Relaxed structures: P2/c InNbO4(110) on R-3m RbHoSe2(10-14)

3 cells of InNbO4(110) on 3 of RbHoSe2(10-14), with [1-1-1] along [20-2-1]; the film is strained by +1.6% and −2.1% in the plane and +0.6% along its normal. The learned potential PET-MAD placed the film on the substrate, for up to three pairs of terminations. DFT then relaxed up to 6 Å on each side of the interface, with the rest of the substrate held and the rest of the film rigid, and the same atoms of each slab alone.

The interface (18 Ho, 30 In, 30 Nb, 120 O, 18 Rb and 36 Se atoms), relaxed in r2SCAN+rVV10:
252
Lattice="0 9.2543 0 -12.5285 0 0 0 0 50.4" pbc="T T F"
Rb -10.435 8.978 6.844
Rb -6.259 8.978 6.844
Rb -2.083 8.978 6.844
Se -12.527 2.468 6.855
Se -8.351 2.468 6.855
Se -4.175 2.468 6.855
Ho -10.442 4.283 7.342
Ho -6.266 4.283 7.342
Ho -2.09 4.283 7.342
Se -8.353 6.285 7.304
Se -4.177 6.285 7.304
Se 0 6.285 7.304
Se -10.441 4.351 10.102
Se -6.265 4.351 10.102
Se -2.089 4.351 10.102
Rb -8.352 1.654 10.171
Rb -4.176 1.654 10.171
Rb 0.001 1.654 10.171
Ho -8.354 6.362 10.188
Ho -4.178 6.362 10.188
Ho -0.002 6.362 10.188
Se -10.442 8.289 10.397
Se -6.266 8.289 10.397
Se -2.089 8.289 10.397
Se -8.352 6.275 13.099
Se -4.176 6.275 13.099
Se 0 6.275 13.099
Rb -10.441 3.6 13.319
Rb -6.264 3.6 13.319
Rb -2.088 3.6 13.319
Ho -10.441 8.228 13.319
Ho -6.264 8.228 13.319
Ho -2.088 8.228 13.319
Se -8.352 0.926 13.539
Se -4.176 0.926 13.539
Se 0 0.926 13.539
Se -10.441 8.159 16.186
Se -6.264 8.159 16.186
Se -2.088 8.159 16.186
Ho -8.352 0.858 16.406
Ho -4.176 0.858 16.406
Ho 0 0.858 16.406
Rb -8.352 5.485 16.406
Rb -4.176 5.485 16.406
Rb 0 5.485 16.406
Se -10.441 2.811 16.626
Se -6.264 2.811 16.626
Se -2.088 2.811 16.626
Se -12.521 0.816 19.27
Se -8.351 0.801 19.279
Se -4.191 0.804 19.3
Ho -2.131 2.727 19.437
Ho -10.401 2.746 19.503
Ho -6.278 2.78 19.539
Rb -10.445 7.403 19.45
Rb -2.119 7.393 19.488
Se -12.525 4.696 19.623
Rb -6.223 7.398 19.636
Se -4.177 4.689 19.668
Se -8.365 4.753 19.767
Se -2.017 2.671 22.304
Ho -0.064 4.69 22.333
Se -10.482 2.733 22.417
Se -6.314 2.73 22.374
Rb -0.012 0.041 22.545
Rb -8.435 0.073 22.6
Ho -4.08 4.531 22.564
Ho -8.436 4.685 22.698
Se -2.077 6.542 22.733
Se -10.492 6.621 22.731
Rb -4.085 0.108 22.823
Se -6.125 6.412 23.172
O -3.63 4.265 24.724
O -9.192 4.828 24.79
O -7.795 1.173 24.984
O -0.941 1.865 25.05
O -12.02 7.557 25.199
O -5.109 8.535 25.186
Nb -10.795 6.149 25.434
In -4.63 6.351 25.369
Nb -2.452 2.949 25.517
In -8.572 3.012 25.562
In -0.116 0.17 25.846
O -11.867 4.733 25.807
Nb -6.681 9.19 25.869
O -3.553 1.619 26.002
O -10.676 0.686 26.139
O -7.617 7.642 26.087
O -6.675 3.596 26.206
O -2.728 6.683 26.19
O -1.911 3.744 27.126
O -10.188 6.727 27.107
O -5.408 5.878 27.314
O -6.093 0.788 27.418
O -9.572 2.817 27.379
O -1.364 8.964 27.396
In -12.431 4.077 27.805
Nb -2.092 7.159 27.806
Nb -10.321 1.054 27.904
Nb -6.16 4.135 27.853
In -4.054 1.008 27.951
O -0.439 6.225 28.033
In -8.284 7.137 27.979
O -8.722 0.073 28.11
O -12.233 1.962 28.105
O -4.558 3.167 28.145
O -8.023 5.072 28.199
O -3.877 8.178 28.212
O -11.481 8.963 28.869
O -7.29 2.861 29.003
O -10.755 4.736 28.971
O -3.112 5.917 28.982
O -2.363 1.687 29.051
O -6.575 7.831 29.071
In -2.888 3.837 29.248
In -11.314 6.865 29.197
Nb -0.785 0.684 29.287
In -7.088 0.784 29.314
Nb -9.107 3.815 29.26
Nb -4.963 6.886 29.275
O -9.884 2.05 29.762
O -5.7 5.152 29.771
O -1.509 8.216 29.779
O -5.045 0.984 29.939
O -0.862 4.099 29.893
O -9.295 7.165 29.922
O -0.227 1.284 30.972
O -8.58 4.369 30.972
O -4.403 7.453 30.972
O -7.925 0.227 31.127
O -3.748 3.312 31.127
O -12.101 6.396 31.127
In -10.728 1.518 31.634
Nb -4.505 1.558 31.618
In -6.552 4.603 31.634
Nb -0.329 4.642 31.618
Nb -8.681 7.727 31.618
In -2.376 7.688 31.634
O -2.899 0.594 31.847
O -11.251 3.679 31.847
O -7.075 6.764 31.847
O -6.356 2.507 31.904
O -2.18 5.592 31.904
O -10.533 8.677 31.904
O -5.596 0.284 32.718
O -1.42 3.369 32.718
O -9.773 6.453 32.718
O -9.057 2.195 32.779
O -4.881 5.279 32.779
O -0.705 8.364 32.779
Nb -7.45 1.233 33.007
In -1.227 1.272 32.991
Nb -3.274 4.318 33.007
In -9.58 4.357 32.991
Nb -11.627 7.402 33.007
In -5.404 7.442 32.991
O -4.025 2.564 33.499
O -12.377 5.649 33.499
O -8.201 8.733 33.499
O -11.729 1.506 33.653
O -7.552 4.591 33.653
O -3.376 7.676 33.653
O -6.897 1.792 34.71
O -2.721 4.876 34.71
O -11.073 7.961 34.71
O -2.066 0.735 34.865
O -10.418 3.82 34.865
O -6.242 6.904 34.865
In -4.869 2.026 35.372
Nb -11.175 2.065 35.356
In -0.693 5.111 35.372
Nb -6.999 5.15 35.356
In -9.046 8.195 35.372
Nb -2.823 8.235 35.356
O -9.569 1.102 35.585
O -0.498 3.015 35.643
O -5.393 4.187 35.585
O -8.85 6.1 35.643
O -1.217 7.272 35.585
O -4.674 9.184 35.643
O -12.266 0.792 36.456
O -3.199 2.702 36.517
O -8.09 3.876 36.456
O -11.551 5.787 36.517
O -3.914 6.961 36.456
O -7.375 8.872 36.517
Nb -1.592 1.741 36.745
In -7.897 1.78 36.73
Nb -9.944 4.826 36.745
In -3.721 4.865 36.73
In -12.074 7.949 36.73
Nb -5.768 7.91 36.745
O -10.695 3.072 37.237
O -6.519 6.157 37.237
O -2.342 9.241 37.237
O -5.87 2.014 37.391
O -1.694 5.099 37.391
O -10.046 8.184 37.391
O -1.004 2.314 38.435
O -9.356 5.399 38.435
O -5.18 8.483 38.435
O -8.745 1.236 38.595
O -4.569 4.321 38.595
O -0.392 7.406 38.595
In -11.508 2.558 39.109
Nb -5.327 2.593 39.09
In -7.332 5.643 39.109
Nb -1.151 5.678 39.09
In -3.156 8.727 39.109
Nb -9.503 8.762 39.09
O -3.706 1.657 39.331
O -12.058 4.741 39.331
O -7.882 7.826 39.331
O -11.331 0.478 39.424
O -7.155 3.562 39.424
O -2.979 6.647 39.424
O -1.484 0.156 40.21
O -6.42 1.302 40.175
O -9.836 3.241 40.21
O -2.244 4.387 40.175
O -5.66 6.325 40.21
O -10.596 7.471 40.175
In -1.971 2.313 40.399
In -10.323 5.398 40.399
In -6.147 8.483 40.399
Nb -8.256 2.243 40.507
Nb -4.08 5.328 40.507
Nb -12.432 8.412 40.507
O -9.075 0.515 41.032
O -4.899 3.599 41.032
O -0.723 6.684 41.032
O -12.515 2.721 41.108
O -8.339 5.806 41.108
O -4.163 8.89 41.108
O -7.808 2.675 42.216
O -3.631 5.76 42.216
O -11.984 8.845 42.216
O -2.423 1.686 42.331
O -10.776 4.77 42.331
O -6.599 7.855 42.331
Nb -3.598 0.377 42.731
Nb -11.951 3.462 42.731
Nb -7.774 6.546 42.731
In -10.11 0.194 42.828
In -5.934 3.279 42.828
In -1.758 6.364 42.828
O -4.985 1.5 43.414
O -0.809 4.585 43.414
O -9.161 7.669 43.414
O -10.954 2.02 43.472
O -6.778 5.105 43.472
O -2.602 8.19 43.472

The strained slab of P2/c InNbO4(110) alone (30 In, 30 Nb and 120 O atoms), relaxed in r2SCAN+rVV10:
180
Lattice="0 9.2543 0 -12.5285 0 0 0 0 32" pbc="T T F"
O -7.67 1.317 6.696
O -3.494 4.402 6.696
O -11.846 7.487 6.696
O -1.101 1.85 6.758
O -9.453 4.935 6.758
O -5.277 8.02 6.758
In -0.172 0.056 7.341
In -8.524 3.141 7.342
In -4.347 6.226 7.341
Nb -2.496 2.963 7.44
Nb -10.848 6.048 7.44
Nb -6.672 9.132 7.44
O -3.664 1.65 7.844
O -12.015 4.734 7.844
O -7.839 7.819 7.844
O -10.832 0.665 7.965
O -6.655 3.75 7.965
O -2.479 6.835 7.965
O -6.111 0.614 9.062
O -1.935 3.698 9.062
O -10.287 6.784 9.062
O -9.558 2.823 9.151
O -5.382 5.908 9.151
O -1.206 8.993 9.151
Nb -10.373 1.089 9.676
Nb -6.196 4.174 9.676
Nb -2.02 7.259 9.676
In -4.125 1.024 9.777
In -12.477 4.109 9.777
In -8.301 7.193 9.776
O -8.792 0.093 9.964
O -12.212 2.03 10.002
O -4.615 3.177 9.964
O -8.035 5.115 10.002
O -0.439 6.262 9.964
O -3.859 8.2 10.002
O -7.293 2.857 10.76
O -3.116 5.942 10.761
O -11.469 9.027 10.761
O -2.396 1.673 10.858
O -10.748 4.758 10.858
O -6.572 7.843 10.858
Nb -0.771 0.741 11.086
In -7.116 0.77 11.065
Nb -9.123 3.825 11.086
In -2.939 3.855 11.065
In -11.292 6.94 11.065
Nb -4.947 6.91 11.086
O -9.879 2.093 11.581
O -5.703 5.177 11.581
O -1.526 8.262 11.581
O -5.093 1.016 11.746
O -0.916 4.1 11.746
O -9.268 7.185 11.746
O -0.232 1.315 12.79
O -8.584 4.4 12.79
O -4.408 7.484 12.79
O -7.929 0.258 12.944
O -3.753 3.343 12.944
O -12.105 6.428 12.944
Nb -4.51 1.589 13.436
Nb -0.334 4.673 13.436
Nb -8.686 7.758 13.436
In -10.733 1.549 13.452
In -6.556 4.634 13.452
In -2.38 7.719 13.452
O -2.904 0.625 13.664
O -6.361 2.538 13.722
O -11.256 3.71 13.664
O -2.185 5.623 13.722
O -7.08 6.795 13.664
O -10.537 8.708 13.722
O -5.601 0.315 14.536
O -1.425 3.4 14.536
O -9.777 6.484 14.536
O -9.062 2.226 14.597
O -4.886 5.31 14.597
O -0.71 8.395 14.597
Nb -7.455 1.264 14.825
In -1.232 1.303 14.809
Nb -3.279 4.349 14.825
In -9.585 4.388 14.809
Nb -11.631 7.434 14.825
In -5.408 7.473 14.809
O -4.03 2.595 15.316
O -12.382 5.68 15.316
O -8.206 8.764 15.316
O -11.733 1.537 15.471
O -7.557 4.622 15.471
O -3.381 7.707 15.471
O -6.902 1.823 16.528
O -2.726 4.907 16.528
O -11.078 7.992 16.528
O -2.071 0.766 16.683
O -10.423 3.851 16.683
O -6.247 6.935 16.683
Nb -11.18 2.096 17.174
In -4.874 2.057 17.19
In -0.698 5.142 17.19
Nb -7.004 5.181 17.174
In -9.05 8.226 17.19
Nb -2.828 8.266 17.174
O -9.574 1.133 17.402
O -5.398 4.218 17.402
O -1.221 7.303 17.402
O -0.503 3.046 17.46
O -8.855 6.131 17.46
O -4.679 9.216 17.46
O -12.271 0.823 18.274
O -3.204 2.733 18.335
O -8.095 3.907 18.274
O -11.556 5.818 18.335
O -3.919 6.992 18.274
O -7.38 8.903 18.335
In -7.902 1.811 18.547
In -3.726 4.896 18.547
In -12.078 7.981 18.547
Nb -1.597 1.772 18.563
Nb -9.949 4.857 18.563
Nb -5.773 7.941 18.563
O -2.347 0.018 19.054
O -10.7 3.103 19.054
O -6.523 6.188 19.054
O -5.875 2.045 19.209
O -1.699 5.13 19.209
O -10.051 8.215 19.209
O -1.008 2.345 20.253
O -9.361 5.43 20.253
O -5.184 8.514 20.253
O -8.749 1.267 20.413
O -4.573 4.352 20.413
O -0.397 7.437 20.413
In -11.513 2.589 20.927
Nb -5.332 2.624 20.908
In -7.337 5.674 20.927
Nb -1.155 5.709 20.908
Nb -9.508 8.794 20.908
In -3.161 8.759 20.927
O -3.711 1.688 21.149
O -12.063 4.772 21.149
O -7.887 7.857 21.149
O -11.336 0.509 21.242
O -7.16 3.593 21.242
O -2.983 6.678 21.242
O -1.489 0.187 22.027
O -6.425 1.333 21.993
O -9.841 3.272 22.027
O -2.249 4.418 21.993
O -5.665 6.357 22.027
O -10.601 7.502 21.993
In -1.976 2.345 22.216
In -10.328 5.429 22.216
In -6.152 8.514 22.216
Nb -8.261 2.274 22.325
Nb -4.085 5.359 22.325
Nb -12.437 8.444 22.325
O -9.08 0.546 22.85
O -4.904 3.631 22.85
O -0.728 6.715 22.85
O -12.52 2.752 22.926
O -8.344 5.837 22.926
O -4.168 8.921 22.926
O -7.812 2.707 24.034
O -3.636 5.791 24.034
O -11.989 8.876 24.034
O -2.428 1.717 24.149
O -10.78 4.801 24.149
O -6.604 7.886 24.149
Nb -3.603 0.408 24.548
Nb -11.956 3.493 24.548
Nb -7.779 6.577 24.548
In -10.115 0.225 24.646
In -5.939 3.31 24.646
In -1.762 6.395 24.646
O -4.99 1.531 25.232
O -0.814 4.616 25.232
O -9.166 7.7 25.232
O -10.959 2.051 25.29
O -6.783 5.136 25.29
O -2.607 8.221 25.29
